Relaxed structures from a DFT study of the asymmetric 44.4° grain boundary (1 -11 5)/(-1 -1 1) (Σ21) in bcc W

They can include metastable forms and reference structures, such as a clean host or a free molecule. Learned potentials proposed many of the starting structures, and made any amorphous part.

A form of the boundary (W227), relaxed in r2SCAN:
227
Lattice="7.7624 0 0.0084 3.8812 15.6857 0.006 -1.2552 5.2237 30.2667" pbc="T T T"
W 8.405 4.646 0.115
W 9.708 13.927 0.157
W 7.11 7.526 0.331
W 4.534 1.133 0.48
W 5.817 10.408 0.552
W 3.232 4.003 0.782
W 4.528 13.283 0.817
W 1.934 6.873 0.993
W 7.117 0.493 1.119
W 8.395 9.759 1.208
W 5.817 3.372 1.429
W 7.109 12.634 1.454
W 4.526 6.23 1.662
W 5.825 15.517 1.746
W 3.225 9.122 1.863
W 0.641 2.723 2.079
W 9.701 11.999 2.074
W 7.113 5.582 2.339
W 8.417 14.891 2.358
W 5.806 8.477 2.539
W 3.233 2.1 2.708
W 4.533 11.366 2.776
W 1.938 4.948 3.027
W 11.021 14.273 3.025
W 8.38 7.825 3.18
W 5.825 1.481 3.382
W 7.086 10.731 3.441
W 4.511 4.309 3.72
W 5.827 13.593 3.724
W 3.217 7.169 3.812
W 0.632 0.848 3.992
W 9.671 10.09 4.036
W 8.473 12.907 4.202
W 7.101 3.7 4.349
W 5.818 6.526 4.5
W 7.131 15.821 4.5
W 4.497 9.489 4.721
W 3.237 12.317 4.896
W 1.953 2.975 5.054
W 8.42 5.87 5.237
W 9.71 15.257 5.219
W 7.071 8.891 5.378
W 4.566 2.397 5.732
W 1.849 8.261 5.886
W 5.725 11.74 5.879
W 4.526 14.814 5.947
W 3.193 5.204 6.052
W 8.356 11.078 6.424
W 7.621 13.732 6.41
W 7.316 2.036 6.491
W 4.466 7.525 6.482
W 5.777 4.595 6.768
W 3.082 10.301 7.004
W 7.001 16.121 7.074
W 7.103 6.973 7.195
W 2.808 13.099 7.265
W 1.991 2.668 7.737
W 5.819 9.551 7.737
W 9.671 15.893 7.809
W 2.044 6.932 7.997
W 5.668 13.807 8.09
W 4.606 2.635 8.578
W 0.634 4.783 8.559
W 8.487 9.301 8.58
W 4.494 16.059 8.738
W 4.622 7.047 8.926
W 4.546 11.601 8.859
W 8.362 13.834 8.913
W 7.124 2.628 9.481
W 3.294 4.77 9.558
W 3.287 9.327 9.636
W 7.17 11.541 9.587
W 7.106 16.095 9.705
W 7.189 7.102 9.752
W 3.231 13.838 9.781
W 1.95 2.622 10.51
W 5.869 4.824 10.477
W 9.718 11.558 10.494
W 1.994 7.073 10.609
W 5.881 9.349 10.556
W 9.715 16.101 10.566
W 5.832 13.82 10.682
W 4.566 2.622 11.424
W 0.683 4.828 11.414
W 4.579 7.074 11.513
W 8.463 9.344 11.452
W 4.559 11.567 11.525
W 8.431 13.818 11.53
W 4.538 16.096 11.484
W 7.141 2.626 12.357
W 3.27 4.829 12.356
W 7.165 7.086 12.4
W 3.273 9.326 12.382
W 7.158 11.567 12.385
W 3.252 13.831 12.434
W 7.144 16.083 12.41
W 1.97 2.62 13.289
W 5.863 4.838 13.276
W 1.984 7.083 13.302
W 5.867 9.33 13.299
W 1.972 11.575 13.292
W 5.851 13.827 13.341
W 9.729 16.077 13.313
W 4.563 2.617 14.21
W 0.685 4.841 14.197
W 4.57 7.085 14.212
W 8.451 9.336 14.209
W 4.561 11.576 14.229
W 8.438 13.824 14.243
W 4.556 16.073 14.232
W -0.611 2.614 15.134
W 3.275 4.839 15.116
W 7.16 7.088 15.116
W 3.269 9.338 15.129
W 7.152 11.575 15.138
W 3.261 13.824 15.151
W 7.147 16.074 15.152
W 5.865 4.84 16.035
W 1.983 7.089 16.025
W 5.86 9.337 16.039
W 1.971 11.577 16.059
W 5.852 13.828 16.056
W 9.736 16.072 16.071
W 5.859 18.296 16.058
W 4.57 7.086 16.926
W 0.692 4.836 16.955
W 8.45 9.338 16.976
W 4.555 11.583 16.968
W 8.437 13.83 16.966
W 4.559 16.075 16.992
W 8.451 18.293 16.979
W 7.169 7.082 17.834
W 3.277 4.83 17.857
W 3.264 9.346 17.883
W 7.148 11.587 17.885
W 3.256 13.827 17.867
W 7.151 16.084 17.912
W 3.28 18.287 17.911
W 1.99 7.095 18.738
W 5.862 9.346 18.742
W 5.883 4.817 18.783
W 1.958 11.569 18.815
W 5.842 13.839 18.755
W 5.855 18.291 18.844
W 9.739 16.085 18.854
W 4.59 7.093 19.585
W 0.707 4.812 19.701
W 4.54 11.564 19.712
W 8.427 13.84 19.658
W 0.703 9.355 19.774
W 4.553 16.089 19.791
W 8.472 18.291 19.758
W 7.191 7.075 20.487
W 3.232 13.811 20.516
W 3.316 4.818 20.563
W 7.134 11.586 20.631
W 3.252 9.372 20.68
W 7.128 16.142 20.709
W 3.297 18.285 20.786
W 5.799 13.866 21.341
W 2.059 7.079 21.355
W 5.875 9.312 21.409
W 5.927 4.854 21.53
W 1.935 11.612 21.688
W 9.787 16.13 21.708
W 5.815 18.278 21.69
W 4.753 7.106 22.178
W 8.377 13.981 22.27
W 0.75 5.02 22.458
W 4.602 11.362 22.53
W 8.43 18.245 22.531
W 7.614 7.814 23.003
W 3.318 13.94 23.072
W 3.421 4.792 23.193
W 7.339 10.612 23.263
W 4.644 16.318 23.5
W 2.066 9.835 23.843
W 5.955 13.388 23.786
W 3.105 18.877 23.776
W 2.8 7.181 23.857
W 7.229 15.709 24.216
W 5.895 6.099 24.32
W 4.696 9.173 24.388
W 8.573 12.652 24.382
W 5.856 18.516 24.535
W 3.35 12.022 24.889
W 0.711 5.656 25.048
W 2.002 15.043 25.03
W 8.468 17.938 25.214
W 7.184 8.596 25.371
W 5.925 11.424 25.547
W 3.29 5.092 25.768
W 4.604 14.387 25.768
W 3.32 17.213 25.918
W 1.948 8.006 26.065
W 0.751 10.823 26.231
W 9.79 20.065 26.275
W 4.595 7.32 26.543
W 7.205 13.744 26.456
W 5.911 16.604 26.548
W 3.335 10.182 26.826
W 4.597 19.432 26.886
W 2.041 13.087 27.087
W -0.599 6.64 27.242
W 8.483 15.965 27.241
W 5.888 9.547 27.491
W 7.188 18.813 27.56
W 4.615 12.436 27.728
W 2.004 6.022 27.909
W 3.308 15.331 27.929
W 0.721 8.914 28.193
W 9.78 18.19 28.188
W 7.196 11.791 28.405
W 4.596 5.396 28.521
W 5.895 14.682 28.606
W 3.313 8.279 28.813
W 4.604 17.541 28.838
W 2.026 11.154 29.059
W 3.304 20.42 29.149
W 8.488 14.04 29.274
W 5.893 7.63 29.451
W 7.189 16.91 29.485
W 4.604 10.505 29.715
W 5.887 19.78 29.787
W 3.312 13.387 29.936
W 0.713 6.986 30.111
W 2.016 16.267 30.152
